Relaxed structures: F-43m BeS(110) on I-42d CuAlTe2(110)

6 cells of BeS(110) on 2 of CuAlTe2(110), with [1-1-1] along [1-10]; the film is strained by +1.0% and +0.4% in the plane and −0.1% along its normal. The learned potential PET-MAD placed the film on the substrate, for up to three pairs of terminations. DFT then relaxed up to 6 Å on each side of the interface, with the rest of the substrate held and the rest of the film rigid, and the same atoms of each slab alone.

The interface (18 Al, 66 Be, 18 Cu, 66 S and 36 Te atoms), relaxed in r2SCAN+rVV10:
204
Lattice="4.9333 6.9338 0 -9.7455 6.9338 0 0 0 50.4" pbc="T T F"
Te -0.092 2.566 6.635
Te -2.498 9.5 6.635
Te -4.996 6.087 6.977
Te 2.344 6.087 6.977
Cu -0.404 0.307 7.676
Cu -2.81 7.241 7.676
Al 1.873 3.648 7.768
Al -0.533 10.582 7.768
Cu -0.842 3.397 8.929
Cu -3.248 10.33 8.929
Te -1.187 5.999 9.149
Al -6.095 7.007 9.141
Al 1.245 7.007 9.141
Te -3.593 12.933 9.149
Te -3.499 2.682 9.166
Te -5.905 9.616 9.166
Te 0.058 2.599 11.228
Cu -4.847 3.472 11.21
Te -2.348 9.533 11.228
Cu -7.253 10.406 11.21
Te -4.896 6.05 11.3
Te 2.444 6.05 11.3
Al -2.417 6.899 11.271
Al -4.823 13.833 11.271
Te -6.083 9.503 13.35
Te 1.257 9.503 13.35
Al -1.203 3.467 13.387
Te -8.505 6.098 13.425
Te -1.166 6.098 13.425
Cu -6.076 6.934 13.387
Cu 1.264 6.934 13.387
Al -3.609 10.401 13.387
Cu 0 0 15.515
Al -4.873 3.467 15.515
Al 2.467 3.467 15.515
Te -4.836 6.098 15.477
Te 2.504 6.098 15.477
Cu -2.406 6.934 15.515
Te -0.007 2.569 15.553
Te -2.413 9.503 15.553
Cu -1.203 3.467 17.642
Te -1.21 6.036 17.604
Al -6.076 6.934 17.642
Al 1.264 6.934 17.642
Cu -3.609 10.401 17.642
Te -3.616 12.97 17.604
Te -3.633 2.631 17.68
Te -6.039 9.565 17.68
Te 0.092 2.583 19.62
Te -4.804 5.959 19.71
Cu 2.495 3.512 19.815
Al -2.378 7.003 19.754
Te -2.375 9.627 19.786
Al -4.793 13.822 19.804
Te 2.448 6.079 19.857
Cu 0.101 10.298 19.865
Al -1.345 3.404 21.636
Cu -6.149 6.852 21.62
Te -1.113 6.024 21.846
Te -5.972 9.435 21.803
Te -8.535 6.137 22.032
Te 1.2 9.358 22.03
Al -3.529 10.428 22.053
Cu 1.411 6.676 22.217
Al 2.079 4.015 23.015
Cu -2.846 6.956 23.383
Te -0.082 2.821 23.762
Te -5.183 6.263 23.852
Al -4.871 3.782 24.059
Te -2.207 9.333 24.14
Cu 0.16 0.326 24.176
Te 2.836 6.066 24.289
S -4.047 4.054 26.428
S -8.94 7.571 26.484
S 0.675 7.621 26.53
S -4.175 11.111 26.538
Be 1.82 5.887 26.625
S 0.752 4.132 26.67
S -4.123 7.636 26.669
Be -3.066 9.392 26.668
Be -8.037 5.817 26.938
Be -3.157 5.908 26.92
Be -3.175 2.29 26.98
Be 1.712 2.411 27
Be -0.473 0.615 28.235
S 3.208 5.882 28.249
S -1.654 2.37 28.308
Be -5.374 4.09 28.26
Be -0.44 4.132 28.313
S -6.516 5.848 28.294
S -1.665 5.856 28.303
Be -5.303 7.61 28.326
Be -0.449 7.62 28.257
S -6.512 9.334 28.334
S -1.659 9.35 28.252
Be -5.311 11.101 28.259
Be -2.913 2.368 30.028
S -4.117 4.118 29.975
S 0.771 4.132 30.042
Be -7.783 5.846 30.024
Be -2.895 5.864 30.029
Be 2.004 5.87 29.994
S -8.991 7.587 29.986
S -4.091 7.598 30.048
S 0.774 7.595 30.007
Be -7.77 9.331 30.036
Be -2.873 9.343 30.002
S -4.09 11.07 30.011
Be -0.474 0.658 31.724
S -1.682 2.395 31.724
Be -5.347 4.125 31.724
Be -0.454 4.125 31.724
S -6.555 5.862 31.724
S -1.662 5.862 31.724
S 3.231 5.862 31.724
Be -5.327 7.592 31.724
Be -0.434 7.592 31.724
S -6.535 9.329 31.724
S -1.642 9.329 31.724
Be -5.306 11.059 31.724
Be -2.91 2.391 33.442
S -4.119 4.128 33.442
S 0.774 4.128 33.442
Be -7.783 5.858 33.442
Be -2.89 5.858 33.442
Be 2.003 5.858 33.442
S -8.991 7.595 33.442
S -4.098 7.595 33.442
S 0.794 7.595 33.442
Be -7.763 9.325 33.442
Be -2.87 9.325 33.442
S -4.078 11.062 33.442
Be -0.474 0.658 35.16
S -1.682 2.395 35.16
Be -5.347 4.125 35.16
Be -0.454 4.125 35.16
S -6.555 5.862 35.16
S -1.662 5.862 35.16
S 3.231 5.862 35.16
Be -5.327 7.592 35.16
Be -0.434 7.592 35.16
S -6.535 9.329 35.16
S -1.642 9.329 35.16
Be -5.306 11.059 35.16
Be -2.91 2.391 36.877
S -4.119 4.128 36.877
S 0.774 4.128 36.877
Be -7.783 5.858 36.877
Be -2.89 5.858 36.877
Be 2.003 5.858 36.877
S -8.991 7.595 36.877
S -4.098 7.595 36.877
S 0.794 7.595 36.877
Be -7.763 9.325 36.877
Be -2.87 9.325 36.877
S -4.078 11.062 36.877
Be -0.474 0.658 38.595
S -1.682 2.395 38.595
Be -5.347 4.125 38.595
Be -0.454 4.125 38.595
S -6.555 5.862 38.595
S -1.662 5.862 38.595
S 3.231 5.862 38.595
Be -5.327 7.592 38.595
Be -0.434 7.592 38.595
S -6.535 9.329 38.595
S -1.642 9.329 38.595
Be -5.306 11.059 38.595
Be -2.915 2.391 40.283
S -4.126 4.127 40.313
S 0.767 4.127 40.313
Be -7.788 5.858 40.283
Be -2.895 5.858 40.283
Be 1.998 5.858 40.283
S -8.999 7.594 40.313
S -4.106 7.594 40.313
S 0.787 7.594 40.313
Be -7.768 9.325 40.283
Be -2.875 9.325 40.283
S -4.086 11.061 40.313
S -1.681 2.393 42.011
S -6.554 5.86 42.011
S -1.661 5.86 42.011
S 3.232 5.86 42.011
S -6.533 9.327 42.011
S -1.64 9.327 42.011
Be -0.476 0.657 42.062
Be -5.349 4.124 42.062
Be -0.456 4.124 42.062
Be -5.329 7.591 42.062
Be -0.436 7.591 42.062
Be -5.308 11.058 42.062
Be -3.254 2.389 43.318
Be 1.639 2.389 43.318
Be -8.127 5.856 43.318
Be -3.234 5.856 43.318
Be 1.659 5.856 43.318
Be -3.214 9.323 43.318
S -4.176 4.126 43.801
S 0.717 4.126 43.801
S -9.049 7.593 43.801
S -4.156 7.593 43.801
S 0.737 7.593 43.801
S -4.136 11.06 43.801

The strained slab of F-43m BeS(110) alone (66 Be and 66 S atoms), relaxed in r2SCAN+rVV10:
132
Lattice="4.9333 6.9338 0 -9.7455 6.9338 0 0 0 30.72" pbc="T T F"
S -4.158 4.125 6.71
S 0.735 4.126 6.71
S -9.031 7.593 6.71
S -4.138 7.592 6.71
S 0.755 7.593 6.71
S -4.118 11.059 6.71
Be -3.228 2.388 7.173
Be 1.665 2.388 7.173
Be -8.1 5.855 7.173
Be -3.207 5.855 7.173
Be 1.686 5.855 7.173
Be -3.187 9.322 7.173
Be -0.466 0.655 8.441
Be -5.339 4.122 8.441
Be -0.446 4.122 8.441
Be -5.319 7.589 8.441
Be -0.426 7.589 8.441
Be -5.299 11.056 8.441
S -1.674 2.391 8.5
S -6.546 5.858 8.5
S -1.654 5.858 8.5
S 3.239 5.858 8.5
S -6.526 9.325 8.5
S -1.633 9.325 8.5
Be -2.908 2.388 10.23
S -4.123 4.124 10.207
S 0.77 4.124 10.207
Be -7.781 5.855 10.23
Be -2.888 5.855 10.23
Be 2.005 5.855 10.23
S -8.995 7.591 10.207
S -4.102 7.591 10.207
S 0.79 7.591 10.207
Be -7.761 9.322 10.23
Be -2.868 9.322 10.229
S -4.082 11.058 10.207
Be -0.467 0.655 11.925
S -1.675 2.392 11.925
Be -5.34 4.122 11.925
Be -0.447 4.122 11.925
S -6.548 5.859 11.925
S -1.655 5.859 11.925
S 3.238 5.859 11.925
Be -5.32 7.589 11.925
Be -0.427 7.589 11.925
S -6.528 9.325 11.925
S -1.635 9.325 11.925
Be -5.299 11.056 11.925
Be -2.904 2.388 13.642
S -4.112 4.125 13.643
S 0.781 4.125 13.643
Be -7.776 5.855 13.642
Be -2.883 5.855 13.642
Be 2.01 5.855 13.642
S -8.984 7.592 13.643
S -4.092 7.592 13.643
S 0.801 7.592 13.643
Be -7.756 9.322 13.642
Be -2.863 9.322 13.642
S -4.071 11.059 13.643
Be -0.467 0.655 15.36
S -1.675 2.392 15.36
Be -5.34 4.122 15.36
Be -0.447 4.122 15.36
S -6.548 5.859 15.36
S -1.655 5.859 15.36
S 3.238 5.859 15.36
Be -5.32 7.589 15.36
Be -0.427 7.589 15.36
S -6.528 9.325 15.36
S -1.635 9.325 15.36
Be -5.299 11.056 15.36
Be -2.904 2.388 17.078
S -4.112 4.125 17.078
S 0.781 4.125 17.078
Be -7.776 5.855 17.078
Be -2.883 5.855 17.078
Be 2.01 5.855 17.078
S -8.984 7.592 17.078
S -4.092 7.592 17.078
S 0.801 7.592 17.078
Be -7.756 9.322 17.078
Be -2.863 9.322 17.078
S -4.071 11.059 17.078
Be -0.467 0.655 18.795
S -1.675 2.392 18.796
Be -5.34 4.122 18.795
Be -0.447 4.122 18.795
S -6.548 5.859 18.796
S -1.655 5.859 18.796
S 3.238 5.859 18.796
Be -5.32 7.589 18.795
Be -0.427 7.589 18.795
S -6.528 9.325 18.796
S -1.635 9.325 18.796
Be -5.299 11.056 18.795
Be -2.909 2.388 20.484
S -4.119 4.124 20.513
S 0.774 4.124 20.513
Be -7.781 5.855 20.484
Be -2.888 5.855 20.484
Be 2.005 5.855 20.484
S -8.992 7.591 20.513
S -4.099 7.591 20.513
S 0.794 7.591 20.513
Be -7.761 9.322 20.484
Be -2.868 9.322 20.484
S -4.079 11.058 20.513
S -1.674 2.39 22.211
S -6.547 5.857 22.211
S -1.654 5.857 22.211
S 3.239 5.857 22.211
S -6.526 9.324 22.211
S -1.634 9.324 22.211
Be -0.469 0.654 22.262
Be -5.342 4.121 22.262
Be -0.449 4.121 22.262
Be -5.322 7.588 22.262
Be -0.429 7.588 22.262
Be -5.302 11.055 22.262
Be -3.247 2.386 23.518
Be 1.646 2.386 23.518
Be -8.12 5.853 23.518
Be -3.227 5.853 23.518
Be 1.666 5.853 23.518
Be -3.207 9.32 23.518
S -4.169 4.123 24.002
S 0.723 4.123 24.002
S -9.042 7.59 24.002
S -4.149 7.59 24.002
S 0.744 7.59 24.002
S -4.129 11.056 24.002
